Relaxed point defects in Sc2SiO5 (C2/c)

Each is one defect in a periodic cell, named by the atoms that it adds and removes. Nearby atoms may have rearranged, and its site needn't be the most stable one. Unless it was free, the lattice is the bulk crystal's, which may come from another functional.

One interstitial Fe atom (FeO60Sc24Si12, charge +3, atomic moments summing to 4.8 μB), loosely relaxed in r2SCAN:
97
Lattice="-5.1363 0 8.54 -6.8322 9.6384 -0.0018 -6.8322 -9.6384 -0.0018" pbc="T T T"
Sc -7.542 -1.78 0.031
Sc -7.549 5.039 0.011
Sc -7.511 -8.045 0.135
O -3.023 -2.673 0.516
O -3.109 3.736 0.528
O -9.829 0.573 0.67
O -7.554 -3.846 0.926
O -7.551 9.094 0.926
O -7.704 2.252 0.973
O -9.403 -1.968 1.089
O -6.292 -6.631 1.16
O -2.522 1.325 1.214
O -6.45 6.353 1.166
Sc -9.571 -4.014 1.333
Sc -2.706 -0.73 1.295
O -6.659 -0.297 1.263
Sc -9.791 2.648 1.271
O -9.262 4.583 1.255
O -5.079 2.207 1.478
O -4.974 -4.216 1.605
Si -10.296 -0.712 1.568
Si -3.487 2.571 1.585
Si -10.244 5.852 1.623
O -11.866 -0.962 1.657
Fe -8.118 0.726 2.127
O -4.369 -0.963 2.604
Si -5.99 5.851 2.638
O -11.259 -4.216 2.656
Si -5.938 -0.711 2.694
Si -12.748 2.571 2.675
O -11.156 2.206 2.783
Sc -6.664 -4.014 2.928
Sc -13.529 -0.731 2.966
O -9.575 -0.297 2.998
O -13.712 1.325 3.046
Sc -6.444 2.647 2.99
O -6.972 4.582 3.006
O -9.942 -6.631 3.101
O -9.783 6.355 3.095
O -6.832 -1.968 3.171
O -8.679 -3.846 3.335
O -8.53 2.251 3.284
O -8.683 9.094 3.335
O -6.402 0.573 3.593
O -13.211 -2.674 3.745
O -13.125 3.736 3.732
Sc -8.723 -8.045 4.125
Sc -8.691 -1.78 4.23
Sc -8.684 5.041 4.251
Sc -10.122 -4.807 4.377
Sc -10.096 8.137 4.355
Sc -10.041 1.732 4.572
O -5.627 -3.751 4.82
O -12.426 -0.51 4.805
O -5.675 2.682 4.877
O -10.091 3.836 5.113
O -10.14 -9.019 5.196
O -10.144 -2.671 5.196
O -8.965 -6.25 5.378
O -5.132 -1.262 5.395
O -8.99 0.108 5.402
O -11.927 -4.536 5.506
O -9.065 6.684 5.465
Sc -12.124 -2.466 5.577
Sc -12.132 3.993 5.579
Sc -5.305 0.765 5.656
O -11.905 1.917 5.668
Si -6.001 -2.563 5.848
O -14.424 0.964 5.847
Si -12.869 -5.779 5.946
O -7.589 -2.255 5.919
Si -12.847 0.593 5.913
O -7.607 4.262 5.895
Si -8.501 -5.779 6.855
O -13.781 -2.256 6.882
Si -8.524 0.593 6.888
O -13.763 4.26 6.906
Si -15.369 -2.562 6.954
O -6.946 0.963 6.953
Sc -16.066 0.765 7.144
O -9.464 1.918 7.132
Sc -9.246 -2.465 7.224
Sc -9.237 3.994 7.221
O -9.442 -4.536 7.295
O -12.305 6.683 7.337
O -12.405 -6.249 7.423
O -16.238 -1.262 7.406
O -12.38 0.108 7.398
O -11.23 -9.02 7.604
O -11.226 -2.671 7.605
O -11.278 3.836 7.686
O -15.696 2.682 7.923
O -15.743 -3.751 7.981
O -8.945 -0.509 7.996
Sc -11.328 1.732 8.228
Sc -11.248 -4.807 8.424
Sc -11.274 8.137 8.446

One interstitial Co atom (CoO60Sc24Si12, charge +3, atomic moments summing to 2 μB), loosely relaxed in r2SCAN:
97
Lattice="-5.1363 0 8.54 -6.8322 9.6384 -0.0018 -6.8322 -9.6384 -0.0018" pbc="T T T"
Sc -7.568 -1.773 0.033
Sc -7.519 -8.052 0.128
O -3.025 -2.686 0.498
O -3.132 3.731 0.526
O -9.853 0.568 0.604
O -7.57 -3.852 0.915
O -7.553 9.082 0.928
O -7.66 2.231 1.039
O -9.412 -1.97 1.109
O -6.325 -6.627 1.155
O -2.52 1.319 1.209
O -9.267 4.564 1.231
O -6.457 6.349 1.174
Sc -9.584 -4.017 1.334
Sc -2.713 -0.739 1.288
O -6.734 -0.247 1.274
Sc -9.788 2.605 1.276
O -5.07 2.17 1.491
O -4.982 -4.228 1.588
Si -10.281 -0.685 1.55
Si -3.485 2.561 1.586
Si -10.25 5.833 1.602
O -11.851 -0.943 1.68
Co -8.122 0.771 2.128
O -4.404 -0.942 2.57
Si -6.005 5.834 2.647
O -11.273 -4.228 2.661
Si -5.973 -0.688 2.698
Si -12.77 2.561 2.662
O -11.186 2.17 2.757
Sc -6.671 -4.018 2.914
Sc -13.541 -0.739 2.961
O -9.52 -0.243 2.974
O -13.736 1.318 3.039
Sc -6.465 2.609 2.973
O -6.988 4.565 3.016
O -9.931 -6.628 3.094
O -6.844 -1.972 3.14
O -9.796 6.349 3.074
O -8.594 2.234 3.211
O -8.685 -3.852 3.332
O -8.701 9.082 3.321
O -6.41 0.568 3.639
O -13.124 3.731 3.723
O -13.23 -2.686 3.75
Sc -8.736 -8.052 4.121
Sc -8.688 -1.773 4.215
Sc -8.693 5.062 4.254
Sc -10.125 8.139 4.331
Sc -10.126 -4.813 4.376
Sc -10.087 1.69 4.542
O -5.631 -3.753 4.815
O -12.428 -0.512 4.795
O -5.693 2.685 4.87
O -10.092 3.811 5.089
O -10.152 -9.027 5.184
O -10.154 -2.658 5.181
O -8.973 -6.259 5.374
O -5.142 -1.263 5.379
O -9.014 0.106 5.403
O -11.932 -4.535 5.51
O -9.089 6.694 5.459
Sc -12.131 -2.467 5.578
O -11.919 1.912 5.641
Sc -12.143 3.984 5.566
Sc -5.312 0.768 5.65
Si -6.006 -2.561 5.839
O -14.433 0.953 5.84
Si -12.881 -5.779 5.939
O -7.596 -2.255 5.906
Si -12.856 0.589 5.903
O -7.619 4.269 5.895
Si -8.51 -5.778 6.849
Si -15.386 -2.562 6.949
O -13.796 -2.256 6.882
Si -8.535 0.589 6.886
O -6.958 0.952 6.949
O -13.772 4.269 6.893
Sc -16.077 0.768 7.14
O -9.473 1.912 7.146
Sc -9.261 -2.466 7.21
Sc -9.249 3.984 7.222
O -9.458 -4.533 7.277
O -12.302 6.695 7.329
O -12.418 -6.258 7.414
O -16.251 -1.264 7.406
O -12.378 0.108 7.386
O -11.239 -9.027 7.603
O -11.238 -2.658 7.608
O -11.3 3.811 7.699
O -15.699 2.687 7.919
O -15.761 -3.753 7.974
O -8.965 -0.512 7.995
Sc -11.304 1.69 8.245
Sc -11.264 -4.813 8.412
Sc -12.698 5.062 8.534
Sc -11.265 8.138 8.458

One interstitial Co atom (CoO60Sc24Si12, charge +1, atomic moments summing to 2 μB), relaxed in r2SCAN:
97
Lattice="-5.1363 0 8.54 -6.8322 9.6384 -0.0018 -6.8322 -9.6384 -0.0018" pbc="T T T"
Sc -7.524 -8.042 0.114
Sc -7.552 -1.691 0.084
Sc -7.525 4.885 0.075
O -3.103 -2.648 0.54
O -3.107 3.742 0.533
O -9.877 0.553 0.592
O -7.575 -3.821 0.915
O -7.614 2.493 0.93
O -7.576 9.058 0.908
O -6.423 6.31 1.148
O -6.389 -6.595 1.156
O -9.412 -1.941 1.164
O -6.499 -0.231 1.181
O -2.512 1.326 1.229
O -9.311 4.591 1.244
Sc -9.574 -3.993 1.327
Sc -2.726 -0.731 1.315
Sc -9.675 2.576 1.309
O -5.018 -4.215 1.6
O -11.889 -0.951 1.599
Si -10.309 -0.659 1.594
O -5.042 2.201 1.551
Si -3.464 2.586 1.606
Si -10.285 5.845 1.623
Co -8.126 0.749 2.127
Si -12.787 2.586 2.65
Si -5.966 5.843 2.634
O -11.233 -4.217 2.657
O -4.361 -0.951 2.656
Si -5.941 -0.658 2.663
O -11.209 2.201 2.705
Sc -6.676 -3.993 2.93
Sc -13.525 -0.731 2.94
Sc -6.575 2.575 2.947
O -13.739 1.327 3.026
O -6.941 4.59 3.014
O -9.862 -6.596 3.1
O -6.839 -1.941 3.092
O -9.752 -0.232 3.076
O -9.827 6.313 3.108
O -8.676 -3.821 3.342
O -8.635 2.486 3.323
O -8.676 9.059 3.348
O -13.149 -2.649 3.715
O -6.371 0.553 3.665
O -13.143 3.742 3.723
Sc -8.727 -8.042 4.143
Sc -8.698 -1.691 4.173
Sc -8.725 4.891 4.182
Sc -10.107 -4.781 4.381
Sc -10.081 1.668 4.439
Sc -10.092 8.099 4.38
O -5.66 -3.753 4.826
O -12.48 -0.508 4.81
O -5.655 2.691 4.847
O -10.136 3.828 5.147
O -10.148 -9.016 5.188
O -10.146 -2.623 5.182
O -8.983 -6.237 5.399
O -8.988 0.145 5.409
O -9.018 6.618 5.428
O -11.93 -4.514 5.506
O -5.105 -1.296 5.48
Sc -12.128 -2.441 5.59
Sc -5.31 0.763 5.615
O -11.921 1.913 5.575
Sc -12.137 3.974 5.597
Si -12.864 -5.782 5.91
Si -6.022 -2.583 5.881
O -7.602 -2.228 5.89
Si -12.862 0.622 5.904
O -14.441 0.998 5.862
O -7.609 4.232 5.865
Si -8.522 -5.783 6.886
Si -15.364 -2.582 6.917
O -13.784 -2.228 6.907
Si -8.524 0.622 6.892
O -6.946 0.997 6.935
O -13.777 4.23 6.932
Sc -9.258 -2.441 7.206
Sc -16.077 0.763 7.183
O -9.465 1.913 7.222
Sc -9.248 3.975 7.199
O -9.456 -4.514 7.29
O -16.281 -1.296 7.318
O -12.404 -6.236 7.397
O -12.398 0.145 7.387
O -12.369 6.616 7.369
O -11.239 -9.015 7.609
O -11.241 -2.623 7.615
O -11.248 3.828 7.646
O -15.732 2.691 7.95
O -15.726 -3.753 7.971
O -8.909 -0.508 7.986
Sc -11.279 -4.782 8.416
Sc -11.305 1.669 8.356
Sc -11.296 8.097 8.417

One interstitial Co atom (CoO60Sc24Si12, charge -1), loosely relaxed in r2SCAN:
97
Lattice="-5.1363 0 8.54 -6.8322 9.6384 -0.0018 -6.8322 -9.6384 -0.0018" pbc="T T T"
Sc -7.523 -8.077 0.119
Sc -7.518 -1.685 0.14
Sc -7.497 4.755 0.148
Co -5.213 5.979 0.335
O -9.869 0.519 0.525
O -3.109 -2.701 0.554
O -3.136 3.747 0.575
O -7.6 -3.827 0.925
O -7.561 2.555 0.943
O -7.597 9.12 0.857
O -6.409 -6.618 1.147
O -6.413 -0.206 1.144
O -2.537 1.303 1.217
O -9.358 -1.909 1.282
Sc -2.715 -0.765 1.313
Sc -9.543 2.437 1.343
O -9.363 4.5 1.262
O -6.769 6.466 1.285
Sc -9.657 -3.985 1.447
O -11.876 -0.879 1.544
O -5.047 -4.227 1.574
Si -10.284 -0.61 1.61
O -5.026 2.186 1.615
Si -3.451 2.578 1.647
Si -10.3 5.779 1.624
Si -5.94 -0.632 2.635
Si -12.773 2.557 2.628
Si -5.857 5.775 2.556
O -4.362 -1 2.663
O -11.187 2.206 2.658
O -11.161 -4.397 2.912
Sc -6.683 -3.994 2.92
Sc -13.486 -0.834 2.88
Sc -6.653 2.479 2.935
O -6.87 -1.91 3.031
O -13.697 1.27 3.005
O -6.874 4.534 2.971
O -9.761 -6.647 3.125
O -9.816 -0.163 3.104
O -9.853 6.236 3.115
O -8.642 8.981 3.319
O -8.643 -3.825 3.422
O -8.645 2.605 3.376
O -12.976 -2.707 3.692
O -6.29 0.534 3.703
O -13.147 3.717 3.697
Sc -8.68 -8.104 4.125
Sc -8.707 -1.66 4.135
Sc -8.699 4.778 4.11
Sc -10.073 1.614 4.374
Sc -10.077 8.059 4.37
Sc -10.042 -4.806 4.524
O -5.664 -3.766 4.798
O -12.511 -0.563 4.797
O -5.643 2.688 4.842
O -10.12 -9.075 5.138
O -10.123 -2.601 5.21
O -10.143 3.846 5.169
O -8.966 0.143 5.399
O -11.907 1.869 5.436
O -8.911 6.612 5.365
O -8.97 -6.361 5.461
O -5.073 -1.333 5.544
O -11.9 -4.535 5.649
Sc -12.106 -2.468 5.581
Sc -5.27 0.755 5.584
Sc -12.133 3.937 5.593
O -7.609 4.196 5.839
Si -12.869 -5.812 5.923
Si -6.02 -2.621 5.883
O -7.594 -2.232 5.859
Si -12.831 0.6 5.87
O -14.407 0.977 5.864
Si -15.295 -2.562 6.845
Si -8.499 -5.839 6.924
O -13.724 -2.214 6.927
Si -8.494 0.591 6.885
O -6.919 0.963 6.911
O -13.766 4.189 6.935
O -9.46 -4.56 7.233
Sc -9.232 -2.481 7.211
O -16.231 -1.295 7.221
Sc -16.044 0.768 7.184
Sc -9.266 3.913 7.18
O -9.439 1.86 7.265
O -12.455 -6.278 7.42
O -12.341 0.156 7.352
O -12.389 6.542 7.357
O -11.2 -8.974 7.571
O -11.276 3.67 7.565
O -11.205 -2.623 7.663
O -15.605 -3.774 7.899
O -8.857 -0.56 7.962
O -15.687 2.668 8.019
Sc -11.316 8.148 8.322
Sc -11.331 -4.778 8.397
Sc -11.275 1.611 8.421

One interstitial Co atom (CoO60Sc24Si12, charge -3), loosely relaxed in r2SCAN:
97
Lattice="-5.1363 0 8.54 -6.8322 9.6384 -0.0018 -6.8322 -9.6384 -0.0018" pbc="T T T"
Sc -7.515 -8.06 0.114
Sc -7.526 4.834 0.149
Sc -7.639 -1.6 0.24
O -9.868 0.411 0.308
O -3.087 -2.671 0.55
O -3.135 3.738 0.569
O -7.563 9.054 0.838
O -7.584 -3.792 0.925
O -7.629 2.475 1.008
O -6.349 6.297 1.141
O -6.485 -6.546 1.168
O -9.546 -2.022 1.19
O -6.352 -0.178 1.181
O -2.523 1.321 1.245
Sc -9.685 2.431 1.231
O -9.343 4.541 1.202
Sc -9.589 -3.993 1.324
Sc -2.686 -0.753 1.321
O -11.862 -0.772 1.401
O -5.025 -4.221 1.591
Si -10.278 5.805 1.617
Si -10.174 -0.564 1.724
O -5.046 2.216 1.674
Si -3.476 2.586 1.655
Co -8.248 0.613 1.773
O -4.301 -1.03 2.644
O -11.247 2.194 2.566
Si -12.799 2.596 2.618
Si -5.929 5.785 2.629
O -11.198 -4.282 2.67
Si -5.883 -0.637 2.679
Sc -6.671 -3.992 2.941
Sc -13.353 -0.747 2.897
O -6.77 -1.95 3.046
O -13.72 1.311 2.989
Sc -6.854 2.348 3.038
O -6.916 4.553 2.967
O -9.776 -6.597 3.118
O -9.829 6.254 3.106
O -8.659 -3.811 3.339
O -8.582 9.017 3.303
O -10.495 -0.731 3.39
O -13.021 -2.66 3.684
O -8.763 2.852 3.659
O -13.132 3.728 3.719
O -6.047 0.502 3.797
Sc -8.698 -1.619 4.03
Sc -9.94 1.244 3.978
Sc -8.67 -8.036 4.133
Sc -8.718 4.824 4.204
Sc -10.097 -4.72 4.41
Sc -10 8.095 4.384
O -5.745 -3.786 4.842
O -12.711 -0.554 4.912
O -5.673 2.684 4.891
O -10.076 -9.042 5.134
O -10.11 -2.674 5.24
O -8.772 6.71 5.324
O -8.986 -6.178 5.4
O -8.92 0.127 5.399
O -11.803 1.877 5.37
O -10.222 4.315 5.425
O -11.943 -4.498 5.553
Sc -12.102 -2.406 5.641
O -5.033 -1.355 5.559
Sc -5.238 0.762 5.627
Sc -12.12 3.928 5.619
Si -12.87 -5.787 5.935
Si -6.025 -2.604 5.905
O -7.589 -2.199 5.863
Si -12.815 0.714 5.897
O -14.376 1.201 5.884
O -7.605 4.226 5.933
Si -8.537 -5.781 6.905
Si -15.312 -2.578 6.873
Si -8.505 0.641 6.88
O -6.923 1.02 6.933
O -13.743 -2.216 7.018
O -13.78 4.171 6.978
O -16.316 -1.329 7.147
Sc -9.248 -2.421 7.181
Sc -16.034 0.743 7.164
Sc -9.295 3.972 7.21
O -9.442 -4.494 7.318
O -9.441 1.898 7.295
O -12.386 -6.217 7.423
O -12.336 0.264 7.379
O -12.398 6.556 7.392
O -11.209 -8.98 7.59
O -11.229 -2.553 7.672
O -11.287 3.729 7.744
O -15.74 -3.749 7.907
O -15.828 2.69 7.92
O -8.836 -0.52 7.964
Sc -11.297 -4.71 8.4
Sc -11.227 8.108 8.377
Sc -11.255 1.665 8.493

One interstitial Co atom (CoO60Sc24Si12, charge -2, atomic moments summing to 0.8 μB), loosely relaxed in r2SCAN:
97
Lattice="-5.1363 0 8.54 -6.8322 9.6384 -0.0018 -6.8322 -9.6384 -0.0018" pbc="T T T"
Sc -7.537 -8.069 0.119
Sc -7.527 -1.702 0.142
Sc -7.43 4.754 0.206
Co -5.24 5.996 0.351
O -9.823 0.524 0.514
O -3.12 -2.71 0.559
O -3.061 3.724 0.586
O -7.608 9.166 0.824
O -7.621 -3.827 0.927
O -7.552 2.55 0.97
O -6.407 -6.625 1.144
O -6.424 -0.217 1.139
O -2.545 1.283 1.217
O -9.366 -1.912 1.297
Sc -2.703 -0.774 1.305
O -9.359 4.503 1.28
O -6.796 6.626 1.307
Sc -9.53 2.443 1.355
Sc -9.729 -3.997 1.454
O -11.863 -0.812 1.508
O -5.056 -4.237 1.569
Si -10.269 -0.592 1.603
O -5.011 2.188 1.617
Si -10.31 5.771 1.632
Si -3.434 2.57 1.657
Si -5.816 5.731 2.477
Si -5.944 -0.625 2.632
Si -12.776 2.539 2.623
O -4.364 -0.989 2.655
O -11.182 2.221 2.658
Sc -13.476 -0.911 2.821
Sc -6.702 -4.004 2.913
Sc -6.64 2.525 2.93
O -11.149 -4.487 2.973
O -6.867 -1.907 3.04
O -13.683 1.237 2.987
O -6.919 4.577 2.991
O -9.73 -6.683 3.136
O -9.808 -0.151 3.103
O -9.884 6.234 3.127
O -8.631 8.954 3.303
O -8.646 -3.82 3.441
O -8.633 2.615 3.384
O -12.866 -2.733 3.652
O -6.289 0.552 3.69
O -13.176 3.697 3.689
Sc -8.654 -8.132 4.114
Sc -8.709 -1.657 4.137
Sc -8.715 4.78 4.14
Sc -10.065 1.646 4.384
Sc -10.078 8.066 4.361
Sc -10.03 -4.81 4.56
O -5.678 -3.779 4.788
O -12.547 -0.587 4.777
O -5.658 2.707 4.855
O -10.119 -9.083 5.113
O -10.119 -2.591 5.226
O -10.165 3.832 5.174
O -8.972 0.152 5.401
O -11.921 1.847 5.388
O -8.896 6.634 5.351
O -8.972 -6.391 5.484
O -5.077 -1.333 5.533
Sc -12.11 -2.475 5.551
Sc -5.267 0.766 5.573
Sc -12.157 3.916 5.595
O -11.906 -4.534 5.698
Si -12.897 -5.802 5.944
Si -6.01 -2.633 5.879
O -7.584 -2.237 5.871
Si -12.831 0.582 5.85
O -14.404 0.97 5.867
O -7.635 4.207 5.874
Si -15.287 -2.538 6.834
Si -8.494 -5.843 6.938
O -13.712 -2.205 6.918
Si -8.496 0.596 6.888
O -6.921 0.965 6.897
O -13.77 4.193 6.947
O -9.466 -4.564 7.215
Sc -9.233 -2.485 7.217
O -16.215 -1.262 7.191
Sc -16.045 0.79 7.178
O -12.32 0.151 7.329
O -9.439 1.855 7.288
Sc -9.325 3.939 7.28
O -12.336 6.523 7.338
O -12.474 -6.277 7.434
O -11.2 -8.934 7.54
O -11.34 3.58 7.52
O -11.2 -2.627 7.684
O -15.611 -3.73 7.892
O -8.845 -0.569 7.955
O -15.688 2.677 8.043
Sc -11.318 8.175 8.296
Sc -11.351 -4.77 8.388
Sc -11.278 1.606 8.422

One interstitial Co atom (CoO60Sc24Si12, atomic moments summing to 1 μB), loosely relaxed in r2SCAN:
97
Lattice="-5.1363 0 8.54 -6.8322 9.6384 -0.0018 -6.8322 -9.6384 -0.0018" pbc="T T T"
Co -5.194 5.702 0.037
Sc -7.539 -8.066 0.122
Sc -7.517 -1.689 0.121
Sc -7.594 4.761 0.135
O -9.9 0.5 0.533
O -3.108 -2.716 0.572
O -3.089 3.701 0.554
O -7.566 -3.822 0.914
O -7.547 2.608 0.86
O -7.577 9.082 0.893
O -6.431 -6.601 1.151
O -9.361 -1.938 1.241
O -6.417 -0.191 1.165
Sc -2.708 -0.784 1.339
O -2.526 1.284 1.273
Sc -9.543 2.407 1.337
O -9.378 4.488 1.335
O -6.544 6.285 1.257
Sc -9.571 -4.016 1.373
O -11.879 -0.995 1.538
O -5.058 -4.23 1.59
Si -10.297 -0.655 1.6
O -5.034 2.181 1.622
Si -3.457 2.564 1.644
Si -10.319 5.781 1.65
O -11.207 2.184 2.648
Si -12.778 2.585 2.631
O -4.365 -1.002 2.685
Si -5.941 -0.638 2.655
Si -5.963 5.79 2.714
O -11.22 -4.222 2.766
Sc -6.673 -3.978 2.939
Sc -13.489 -0.757 2.899
O -6.883 -1.912 3.024
O -13.719 1.315 3.028
Sc -6.66 2.441 2.955
O -9.809 -6.595 3.116
O -9.845 -0.202 3.094
O -6.892 4.502 3.057
O -9.882 6.25 3.139
O -8.649 2.519 3.318
O -8.644 8.988 3.344
O -8.651 -3.845 3.376
O -6.303 0.514 3.732
O -13.098 3.748 3.713
O -13.141 -2.664 3.753
Sc -8.712 -8.08 4.136
Sc -8.726 -1.647 4.128
Sc -8.738 4.768 4.102
Sc -10.071 -4.801 4.433
Sc -10.108 1.604 4.367
Sc -10.077 8.06 4.397
O -12.439 -0.499 4.793
O -5.595 2.676 4.809
O -5.675 -3.734 4.859
O -10.122 3.759 5.132
O -10.135 -9.059 5.156
O -10.116 -2.623 5.189
O -8.985 -6.315 5.432
O -9.003 0.161 5.415
O -8.921 6.585 5.365
O -11.906 -4.517 5.544
Sc -12.084 -2.431 5.588
O -5.061 -1.326 5.62
Sc -5.28 0.759 5.608
O -11.905 1.918 5.576
Sc -12.094 3.989 5.603
O -7.622 -2.182 5.836
O -7.579 4.153 5.774
Si -12.832 -5.812 5.875
Si -6.058 -2.583 5.931
Si -12.835 0.618 5.899
O -14.417 0.973 5.857
Si -15.26 -2.565 6.823
Si -8.505 -5.843 6.908
O -13.7 -2.157 6.881
Si -8.524 0.597 6.903
O -6.954 1.007 6.926
O -13.756 4.15 6.928
Sc -9.149 3.881 7.133
Sc -9.222 -2.483 7.209
O -16.214 -1.314 7.223
Sc -16.046 0.752 7.187
O -9.436 -4.556 7.269
O -9.491 1.851 7.316
O -12.408 -6.262 7.377
O -12.37 0.132 7.381
O -12.553 6.627 7.452
O -11.215 -8.993 7.6
O -11.203 -2.622 7.636
O -11.14 4.058 7.611
O -15.414 -3.813 7.857
O -8.856 -0.564 7.981
O -15.688 2.658 7.999
Sc -11.307 8.142 8.292
Sc -11.3 -4.79 8.407
Sc -11.273 1.531 8.461

One interstitial Co atom (CoO60Sc24Si12, charge +2, atomic moments summing to 2.9 μB), loosely relaxed in r2SCAN:
97
Lattice="-5.1363 0 8.54 -6.8322 9.6384 -0.0018 -6.8322 -9.6384 -0.0018" pbc="T T T"
Sc -7.548 -1.742 0.041
Sc -7.547 4.974 0.028
Sc -7.525 -8.049 0.115
O -3.061 -2.67 0.521
O -3.122 3.737 0.53
O -9.869 0.552 0.607
O -7.57 -3.84 0.913
O -7.568 9.072 0.914
O -7.659 2.341 0.971
O -9.399 -1.949 1.134
O -6.357 -6.616 1.153
O -6.592 -0.247 1.22
O -2.523 1.322 1.215
O -9.291 4.577 1.238
O -6.445 6.326 1.155
Sc -9.577 -4.006 1.327
Sc -2.72 -0.736 1.299
Sc -9.709 2.591 1.296
O -5.064 2.19 1.518
O -5.003 -4.216 1.595
O -11.883 -0.968 1.629
Si -10.312 -0.685 1.572
Si -3.482 2.573 1.594
Si -10.268 5.838 1.615
Co -8.127 0.676 2.124
O -4.372 -0.968 2.619
Si -5.987 5.837 2.633
O -11.252 -4.217 2.654
Si -5.943 -0.684 2.676
O -11.191 2.19 2.731
Si -12.773 2.573 2.654
Sc -6.678 -4.005 2.922
Sc -13.535 -0.736 2.949
O -9.662 -0.247 3.028
O -13.733 1.322 3.033
Sc -6.547 2.591 2.953
O -6.965 4.577 3.009
O -9.898 -6.616 3.096
O -6.857 -1.948 3.114
O -9.809 6.327 3.093
O -8.685 -3.839 3.336
O -8.596 2.341 3.277
O -8.687 9.072 3.334
O -6.386 0.552 3.641
O -13.194 -2.67 3.728
O -13.134 3.737 3.718
Sc -8.73 -8.05 4.133
Sc -8.708 -1.741 4.208
Sc -8.707 4.975 4.22
Sc -10.121 -4.808 4.374
Sc -10.101 8.117 4.362
Sc -10.072 1.689 4.49
O -5.651 -3.753 4.814
O -12.453 -0.515 4.798
O -5.683 2.683 4.849
O -10.117 3.821 5.118
O -10.151 -9.025 5.185
O -10.154 -2.652 5.185
O -8.982 -6.255 5.39
O -5.124 -1.283 5.429
O -9.005 0.118 5.406
O -9.052 6.648 5.444
O -11.934 -4.532 5.5
Sc -12.135 -2.462 5.575
Sc -5.315 0.764 5.625
O -11.923 1.913 5.608
Sc -12.141 3.978 5.578
Si -12.875 -5.787 5.918
Si -6.017 -2.575 5.856
O -7.602 -2.245 5.899
Si -12.857 0.602 5.9
O -14.436 0.968 5.851
O -7.615 4.249 5.881
Si -8.516 -5.787 6.871
Si -15.374 -2.576 6.933
O -13.789 -2.246 6.889
Si -8.534 0.602 6.888
O -6.955 0.968 6.937
O -13.775 4.249 6.907
Sc -9.257 -2.461 7.213
Sc -16.075 0.764 7.165
O -9.469 1.913 7.178
Sc -9.25 3.978 7.21
O -9.457 -4.531 7.289
O -12.34 6.648 7.345
O -12.41 -6.254 7.399
O -16.266 -1.283 7.36
O -12.387 0.118 7.382
O -11.24 -9.025 7.603
O -11.238 -2.652 7.604
O -11.274 3.821 7.67
O -15.708 2.683 7.94
O -15.741 -3.754 7.975
O -8.939 -0.514 7.99
Sc -11.32 1.687 8.299
Sc -11.269 -4.808 8.414
Sc -11.29 8.116 8.427

One interstitial Co atom (CoO60Sc24Si12, charge +4, atomic moments summing to 1 μB), loosely relaxed in r2SCAN:
97
Lattice="-5.1363 0 8.54 -6.8322 9.6384 -0.0018 -6.8322 -9.6384 -0.0018" pbc="T T T"
Sc -7.52 -8.051 0.166
O -3.012 -2.679 0.494
O -3.135 3.723 0.519
O -9.57 0.581 0.802
O -7.577 -3.876 0.91
O -7.542 9.09 0.937
O -9.426 -2.01 1.107
O -7.627 2.21 1.07
O -6.304 -6.625 1.156
O -6.818 -0.308 1.229
O -2.513 1.322 1.23
O -9.239 4.591 1.236
O -6.44 6.387 1.177
Sc -9.592 -4.04 1.345
Sc -2.716 -0.732 1.28
Sc -9.773 2.656 1.327
O -5.076 2.155 1.471
O -4.973 -4.232 1.579
Si -10.226 -0.713 1.601
Si -3.5 2.556 1.582
Si -10.245 5.844 1.6
O -11.808 -0.844 1.684
Co -8.127 0.725 2.122
O -4.448 -0.843 2.566
Si -6.03 -0.713 2.646
Si -6.01 5.844 2.648
O -11.282 -4.233 2.67
Si -12.756 2.556 2.667
O -11.18 2.156 2.778
Sc -6.664 -4.041 2.904
Sc -6.482 2.656 2.921
Sc -13.541 -0.733 2.968
O -9.436 -0.306 3.017
O -13.743 1.322 3.018
O -7.016 4.591 3.01
O -9.952 -6.627 3.094
O -6.829 -2.01 3.142
O -9.813 6.388 3.07
O -8.628 2.212 3.176
O -8.678 -3.877 3.337
O -8.714 9.091 3.313
O -6.69 0.581 3.441
O -13.12 3.723 3.73
O -13.244 -2.681 3.754
Sc -8.735 -8.051 4.084
Sc -8.661 -1.821 4.251
Sc -8.698 5.123 4.276
Sc -10.161 8.166 4.305
Sc -10.119 -4.834 4.383
Sc -10.068 1.713 4.598
O -5.611 -3.735 4.814
O -12.393 -0.516 4.774
O -5.76 2.629 4.854
O -10.083 3.834 5.087
O -10.161 -9.02 5.186
O -10.145 -2.695 5.192
O -5.218 -1.199 5.307
O -8.981 -6.3 5.4
O -9.011 0.092 5.42
O -11.934 -4.574 5.483
O -9.146 6.753 5.48
Sc -12.122 -2.489 5.562
Sc -12.142 4.001 5.561
Sc -5.31 0.791 5.748
O -11.917 1.919 5.671
Si -5.999 -2.537 5.828
O -14.422 0.925 5.79
Si -12.895 -5.805 5.921
O -7.594 -2.283 5.94
Si -12.843 0.574 5.885
O -7.623 4.29 5.899
O -13.798 -2.284 6.848
Si -8.496 -5.804 6.867
Si -8.548 0.573 6.903
O -13.768 4.289 6.888
Si -15.393 -2.538 6.961
Sc -16.076 0.79 7.047
O -6.968 0.922 7.001
O -9.473 1.92 7.115
Sc -9.27 -2.487 7.226
Sc -9.248 4.001 7.227
O -9.456 -4.572 7.305
O -12.246 6.753 7.309
O -12.41 -6.3 7.389
O -12.378 0.092 7.368
O -16.173 -1.201 7.484
O -11.227 -9.019 7.607
O -11.247 -2.697 7.595
O -11.307 3.833 7.7
O -15.633 2.631 7.935
O -15.78 -3.737 7.975
O -9.002 -0.515 8.014
Sc -11.321 1.712 8.19
Sc -11.271 -4.834 8.405
Sc -12.73 -1.823 8.537
Sc -12.692 5.122 8.511
Sc -11.231 8.165 8.484
